Relaxed structures: Cmcm HfSi2(010) on Fm-3m TaN(100)

4 cells of HfSi2(010) on 5 of TaN(100), with [100] along [01-3]; the film is strained by −4.6% and −4.9% in the plane and +5.1% along its normal. The learned potential PET-MAD placed the film on the substrate, for up to three pairs of terminations. DFT then relaxed up to 6 Å on each side of the interface, with the rest of the substrate held and the rest of the film rigid, and the same atoms of each slab alone.

The interface (16 Hf, 30 N, 32 Si and 30 Ta atoms), relaxed in r2SCAN+rVV10:
108
Lattice="3.1032 6.2063 0 -6.2063 3.1032 0 0 0 40.96" pbc="T T F"
N -3.381 3.003 6.594
N -0.277 3.003 6.594
N -3.381 6.106 6.594
N -0.277 6.106 6.594
N 2.826 6.106 6.594
Ta -1.831 1.448 6.955
Ta -4.934 4.551 6.955
Ta -1.831 4.551 6.955
Ta 1.272 4.551 6.955
Ta -1.831 7.654 6.955
Ta -3.341 3.025 8.881
Ta -0.238 3.025 8.881
Ta -3.341 6.128 8.881
Ta -0.238 6.128 8.881
Ta 2.865 6.128 8.881
N -1.789 1.476 9.132
N -4.892 4.58 9.132
N -1.789 4.58 9.132
N 1.314 4.58 9.132
N -1.789 7.683 9.132
N -3.404 3.011 11.136
N -0.301 3.011 11.136
N -3.404 6.114 11.136
N -0.301 6.114 11.136
N 2.802 6.114 11.136
Ta -1.844 1.462 11.347
Ta -4.947 4.565 11.347
Ta -1.844 4.565 11.347
Ta 1.259 4.565 11.347
Ta -1.844 7.668 11.347
Ta -0.113 3.033 13.319
Ta -3.333 5.875 13.298
Ta -3.343 3.172 13.358
Ta -0.086 6.119 13.4
Ta 2.695 6.106 13.448
N -1.809 1.657 13.489
N -1.799 7.66 13.463
N 1.43 4.411 13.558
N -5.045 4.455 13.613
N -1.597 4.561 13.565
N -3.335 6.17 15.437
Ta -1.775 1.3 15.571
N -3.346 2.962 15.644
N -0.246 2.984 15.67
Ta -1.911 4.573 15.706
N -0.268 6.061 15.686
N 2.899 6.093 15.732
Ta -1.856 7.643 15.687
Ta 1.319 4.489 15.763
Ta -4.793 4.631 15.769
N -1.808 1.428 17.696
N -4.972 4.518 17.825
N -1.785 4.461 17.795
N 1.302 4.627 17.825
Ta -3.343 6.077 17.761
N -1.704 7.643 17.774
Ta -0.339 3.008 18.423
Ta -3.361 2.904 18.455
Ta -0.169 6.08 18.464
Ta 2.884 6.174 18.465
Si -1.759 1.437 20.172
Si -3.263 6.088 20.329
Si -4.866 2.957 20.515
Si -0.21 4.51 20.503
Hf 0.573 2.211 21.514
Hf -2.546 3.731 21.525
Hf 2.132 5.314 21.516
Hf -0.947 6.837 21.529
Si -0.202 0.641 23.663
Si -3.297 2.204 23.67
Si -0.968 2.969 23.673
Si 1.363 3.757 23.671
Si -4.087 4.535 23.681
Si -1.759 5.291 23.674
Si 0.574 6.08 23.678
Si -2.517 7.62 23.679
Hf -1.749 1.422 25.861
Hf -4.853 2.974 25.861
Hf -0.198 4.525 25.861
Hf -3.301 6.077 25.861
Si 0.578 2.198 26.764
Si -2.525 3.75 26.764
Si 2.129 5.301 26.764
Si -0.974 6.853 26.764
Si -0.974 2.976 28.313
Si -4.077 4.528 28.313
Si 0.578 6.079 28.313
Si -2.525 7.631 28.313
Hf -0.198 0.648 29.21
Hf -3.301 2.2 29.21
Hf 1.354 3.752 29.21
Hf -1.749 5.303 29.21
Si -1.75 1.425 31.352
Si 0.578 2.201 31.35
Si -4.853 2.976 31.352
Si -2.526 3.753 31.35
Si -0.198 4.528 31.352
Si 2.129 5.304 31.35
Si -3.301 6.079 31.352
Si -0.974 6.856 31.35
Hf -0.976 2.974 33.475
Hf -4.079 4.526 33.475
Hf 0.575 6.077 33.475
Hf -2.528 7.629 33.475
Si -0.201 0.647 34.297
Si -3.304 2.199 34.297
Si 1.351 3.75 34.297
Si -1.753 5.302 34.297

The strained slab of Cmcm HfSi2(010) alone (16 Hf and 32 Si atoms), relaxed in r2SCAN+rVV10:
48
Lattice="3.1032 6.2063 0 -6.2063 3.1032 0 0 0 26.88" pbc="T T F"
Si -1.752 1.473 6.717
Si -4.855 3.025 6.717
Si -0.2 4.577 6.717
Si -3.303 6.128 6.717
Hf 0.576 2.249 7.45
Hf -2.527 3.801 7.45
Hf 2.127 5.352 7.45
Hf -0.976 6.904 7.45
Si -0.2 0.698 9.596
Si -3.303 2.249 9.596
Si -0.976 3.025 9.601
Si 1.351 3.801 9.596
Si -4.079 4.576 9.601
Si -1.752 5.352 9.596
Si 0.576 6.128 9.601
Si -2.528 7.679 9.601
Hf -1.752 1.473 11.764
Hf -4.855 3.024 11.764
Hf -0.201 4.576 11.764
Hf -3.304 6.127 11.764
Si 0.575 2.249 12.667
Si -2.528 3.8 12.667
Si 2.126 5.352 12.667
Si -0.977 6.904 12.667
Si -0.976 3.027 14.216
Si -4.08 4.578 14.216
Si 0.575 6.13 14.216
Si -2.528 7.682 14.216
Hf -0.2 0.699 15.113
Hf -3.304 2.251 15.113
Hf 1.351 3.802 15.113
Hf -1.752 5.354 15.113
Si -1.752 1.475 17.255
Si 0.575 2.252 17.253
Si -4.856 3.027 17.255
Si -2.529 3.803 17.253
Si -0.201 4.578 17.255
Si 2.126 5.355 17.253
Si -3.304 6.13 17.255
Si -0.977 6.906 17.253
Hf -0.979 3.025 19.378
Hf -4.082 4.576 19.378
Hf 0.573 6.128 19.378
Hf -2.531 7.68 19.378
Si -0.204 0.698 20.2
Si -3.307 2.249 20.2
Si 1.348 3.801 20.2
Si -1.755 5.352 20.2

The interface (16 Hf, 30 N, 32 Si and 30 Ta atoms), relaxed in r2SCAN+rVV10:
108
Lattice="3.1032 6.2063 0 -6.2063 3.1032 0 0 0 40.32" pbc="T T F"
N -3.381 3.003 6.785
N -0.277 3.003 6.785
N -3.381 6.106 6.785
N -0.277 6.106 6.785
N 2.826 6.106 6.785
Ta -1.831 1.448 7.146
Ta -4.934 4.551 7.146
Ta -1.831 4.551 7.146
Ta 1.272 4.551 7.146
Ta -1.831 7.654 7.146
Ta -3.341 3.025 9.071
Ta -0.238 3.025 9.071
Ta -3.341 6.128 9.071
Ta -0.238 6.128 9.071
Ta 2.865 6.128 9.071
N -1.789 1.476 9.322
N -4.892 4.58 9.322
N -1.789 4.58 9.322
N 1.314 4.58 9.322
N -1.789 7.683 9.322
N -3.404 3.011 11.326
N -0.301 3.011 11.326
N -3.404 6.114 11.326
N -0.301 6.114 11.326
N 2.802 6.114 11.326
Ta -1.844 1.462 11.537
Ta -4.947 4.565 11.537
Ta -1.844 4.565 11.537
Ta 1.259 4.565 11.537
Ta -1.844 7.668 11.537
Ta -0.234 5.935 13.544
Ta -3.296 6.064 13.541
Ta -3.539 3.021 13.562
Ta -0.242 3.15 13.554
Ta 2.983 6.116 13.555
N -1.822 1.457 13.667
N -1.926 4.452 13.75
N -1.746 7.506 13.74
N 1.482 4.556 13.774
N -4.965 4.716 13.774
N -3.199 3.057 15.73
N -0.251 2.899 15.782
N -3.349 6.105 15.846
N 2.709 6.084 15.825
N -0.351 6.246 15.757
Ta -1.863 1.401 15.923
Ta -4.888 4.414 15.934
Ta -1.61 4.573 15.924
Ta 1.117 4.57 15.921
Ta -1.818 7.89 15.871
N -1.773 1.523 17.987
Ta -3.488 2.963 18.012
N -1.787 4.448 17.986
N 1.293 4.457 18.025
N -4.983 4.648 18.025
Ta -0.206 5.996 18.015
N -1.819 7.566 17.984
Ta -3.381 6.138 18.066
Ta 2.909 6.122 18.12
Ta -0.279 2.957 18.782
Si -4.125 2.944 20.684
Si -2.605 5.999 20.716
Si -0.264 6.792 20.732
Si -0.984 1.335 20.793
Si 0.477 4.506 20.846
Si -3.356 8.343 20.758
Si -1.814 3.656 20.864
Si -4.91 5.304 20.878
Hf -2.599 2.136 22.967
Hf -5.679 3.683 22.969
Hf -1.037 5.259 22.987
Hf -4.119 6.799 22.997
Si -0.259 2.915 23.863
Si -3.359 4.464 23.887
Si 1.299 6.025 23.878
Si -1.805 7.577 23.904
Si -1.803 3.688 25.406
Si -4.916 5.245 25.404
Si -0.251 6.792 25.415
Si -3.363 8.352 25.418
Hf -1.031 1.364 26.318
Hf -4.135 2.916 26.318
Hf 0.52 4.467 26.318
Hf -2.583 6.019 26.318
Si -2.583 2.138 28.463
Si -0.254 2.914 28.468
Si -5.686 3.69 28.463
Si -3.358 4.465 28.468
Si -1.031 5.241 28.463
Si 1.297 6.017 28.468
Si -4.135 6.793 28.463
Si -1.806 7.569 28.468
Hf -1.808 3.688 30.584
Hf -4.911 5.24 30.584
Hf -0.256 6.792 30.584
Hf -3.359 8.343 30.584
Si -1.033 1.361 31.535
Si -4.136 2.912 31.535
Si 0.519 4.464 31.535
Si -2.584 6.015 31.535
Si -2.587 2.137 33.261
Si -5.69 3.688 33.261
Si -1.035 5.24 33.261
Si -4.139 6.791 33.261
Hf -0.259 2.913 33.606
Hf -3.362 4.465 33.606
Hf 1.293 6.017 33.606
Hf -1.81 7.568 33.606

The strained slab of Cmcm HfSi2(010) alone (16 Hf and 32 Si atoms), relaxed in r2SCAN+rVV10:
48
Lattice="3.1032 6.2063 0 -6.2063 3.1032 0 0 0 25.92" pbc="T T F"
Si -1.044 2.259 6.478
Si -4.147 3.811 6.478
Si 0.508 5.362 6.478
Si -2.596 6.914 6.478
Si 1.283 3.035 6.579
Si -1.82 4.586 6.579
Si 2.835 6.138 6.579
Si -0.269 7.689 6.579
Hf 0.507 1.482 8.811
Hf -2.596 3.034 8.811
Hf 2.058 4.585 8.811
Hf -1.045 6.137 8.811
Si -0.269 3.809 9.587
Si -3.372 5.361 9.587
Si 1.283 6.913 9.587
Si -1.82 8.464 9.587
Si 1.282 3.034 11.138
Si -1.822 4.585 11.138
Si 2.833 6.137 11.138
Si -0.27 7.689 11.138
Hf -1.046 2.258 12.04
Hf -4.149 3.81 12.04
Hf 0.506 5.361 12.04
Hf -2.597 6.913 12.04
Si 0.506 1.48 14.184
Si -2.597 3.032 14.184
Si -0.269 3.808 14.19
Si 2.058 4.584 14.184
Si -3.372 5.359 14.19
Si -1.046 6.135 14.184
Si 1.283 6.911 14.19
Si -1.82 8.462 14.19
Hf 1.281 3.031 16.306
Hf -1.822 4.582 16.306
Hf 2.833 6.134 16.306
Hf -0.271 7.685 16.306
Si -1.047 2.254 17.256
Si -4.15 3.806 17.256
Si 0.504 5.358 17.256
Si -2.599 6.909 17.256
Si 0.502 1.479 18.983
Si -2.601 3.03 18.983
Si 2.053 4.582 18.983
Si -1.05 6.134 18.983
Hf -0.273 3.807 19.328
Hf -3.376 5.359 19.328
Hf 1.279 6.91 19.328
Hf -1.825 8.462 19.328

The interface (16 Hf, 30 N, 32 Si and 30 Ta atoms), relaxed in r2SCAN+rVV10:
108
Lattice="3.1032 6.2063 0 -6.2063 3.1032 0 0 0 40.32" pbc="T T F"
N -3.381 3.003 6.835
N -0.277 3.003 6.835
N -3.381 6.106 6.835
N -0.277 6.106 6.835
N 2.826 6.106 6.835
Ta -1.831 1.448 7.196
Ta -4.934 4.551 7.196
Ta -1.831 4.551 7.196
Ta 1.272 4.551 7.196
Ta -1.831 7.654 7.196
Ta -3.341 3.025 9.121
Ta -0.238 3.025 9.121
Ta -3.341 6.128 9.121
Ta -0.238 6.128 9.121
Ta 2.865 6.128 9.121
N -1.789 1.476 9.373
N -4.892 4.58 9.373
N -1.789 4.58 9.373
N 1.314 4.58 9.373
N -1.789 7.683 9.373
N -3.404 3.011 11.376
N -0.301 3.011 11.376
N -3.404 6.114 11.376
N -0.301 6.114 11.376
N 2.802 6.114 11.376
Ta -1.844 1.462 11.587
Ta -4.947 4.565 11.587
Ta -1.844 4.565 11.587
Ta 1.259 4.565 11.587
Ta -1.844 7.668 11.587
Ta 0.027 0.085 13.607
Ta 0.049 3.146 13.567
Ta -3.099 3.158 13.574
Ta -3.103 6.308 13.555
Ta 0.043 6.31 13.569
N -1.54 4.724 13.79
N -1.545 1.631 13.938
N 1.546 4.738 13.912
N -1.56 7.811 13.92
N -4.634 4.729 13.953
N -0.092 3.144 15.828
N -3.22 3.156 15.816
N -0.047 6.177 15.842
N -3.096 6.274 15.843
N -0.031 0.046 15.861
Ta -1.701 4.624 15.883
Ta -1.609 1.56 16.123
Ta -4.746 4.727 16.14
Ta 1.533 4.677 16.12
Ta -1.563 7.813 16.137
N -1.529 4.709 17.938
Ta -0.019 6.427 18.033
Ta -2.982 2.954 18.057
Ta 0.193 3.208 18.066
Ta -3.299 6.19 18.077
N -4.585 4.532 18.421
N 1.536 4.858 18.412
N -1.665 7.74 18.409
N -1.38 1.625 18.456
Ta -6.164 3.137 18.77
Si -1.515 4.69 19.771
Hf -3.878 4.005 20.641
Hf 0.861 5.331 20.638
Hf -0.86 2.328 20.671
Hf -2.16 7.044 20.654
Si -6.168 3.128 21.35
Si -3.061 1.568 21.577
Si -4.609 6.226 21.579
Si -0.176 4.003 22.737
Si -2.83 5.353 22.724
Si -1.449 0.753 23.026
Si -4.671 2.396 23.019
Hf -5.352 4.76 23.849
Hf -3.867 7.698 23.849
Hf -2.302 3.088 23.903
Hf -0.713 6.267 23.904
Si -3.057 1.575 26.043
Si -0.731 2.351 26.038
Si -6.16 3.126 26.043
Si -3.834 3.902 26.038
Si -1.506 4.678 26.043
Si 0.821 5.454 26.038
Si -4.609 6.23 26.043
Si -2.283 7.006 26.038
Hf -1.507 0.799 28.187
Hf -4.61 2.35 28.187
Hf 0.044 3.902 28.187
Hf -3.059 5.454 28.187
Si -2.283 3.127 29.091
Si -5.386 4.678 29.091
Si -0.732 6.23 29.091
Si -3.835 7.781 29.091
Si -0.732 2.349 30.64
Si -3.835 3.901 30.64
Si 0.82 5.452 30.64
Si -2.283 7.004 30.64
Hf -3.058 1.572 31.452
Hf -6.161 3.124 31.452
Hf -1.506 4.676 31.452
Hf -4.61 6.227 31.452
Si -1.506 0.801 33.66
Si -4.609 2.353 33.66
Si -2.279 3.128 33.656
Si 0.046 3.904 33.66
Si -5.382 4.68 33.656
Si -3.058 5.456 33.66
Si -0.727 6.231 33.656
Si -3.83 7.783 33.656

The strained slab of Cmcm HfSi2(010) alone (16 Hf and 32 Si atoms), relaxed in r2SCAN+rVV10:
48
Lattice="3.1032 6.2063 0 -6.2063 3.1032 0 0 0 28" pbc="T T F"
Si -1.76 4.585 6.981
Si 2.894 6.137 6.985
Hf -0.985 2.259 7.996
Hf -4.087 3.81 7.996
Hf 0.566 5.361 7.996
Hf -2.536 6.912 7.996
Si 1.342 3.034 8.91
Si -0.209 7.688 8.91
Si -0.442 3.926 10.07
Si -3.079 5.244 10.07
Si 1.576 6.796 10.069
Si -1.994 8.581 10.069
Hf 0.625 1.599 11.174
Hf -2.595 2.917 11.174
Hf 2.06 4.469 11.174
Hf -0.927 6.253 11.174
Si -0.985 2.258 13.346
Si -4.089 3.81 13.346
Si 0.566 5.361 13.346
Si -2.537 6.913 13.346
Si 1.343 3.034 13.351
Si -1.76 4.585 13.351
Si 2.895 6.137 13.351
Si -0.209 7.689 13.351
Hf -0.21 3.809 15.496
Hf -3.313 5.361 15.496
Hf 1.341 6.913 15.496
Hf -1.762 8.464 15.496
Si 0.566 1.482 16.399
Si -2.538 3.034 16.399
Si 2.117 4.586 16.399
Si -0.986 6.137 16.399
Si -0.986 2.256 17.949
Si -4.09 3.808 17.949
Si 0.565 5.359 17.949
Si -2.538 6.911 17.949
Hf 1.342 3.031 18.761
Hf -1.761 4.583 18.761
Hf 2.894 6.134 18.761
Hf -0.209 7.686 18.761
Si 0.57 1.484 20.965
Si -2.533 3.035 20.965
Si -0.209 3.811 20.968
Si 2.122 4.587 20.965
Si -3.312 5.363 20.968
Si -0.981 6.138 20.965
Si 1.343 6.915 20.968
Si -1.76 8.466 20.968
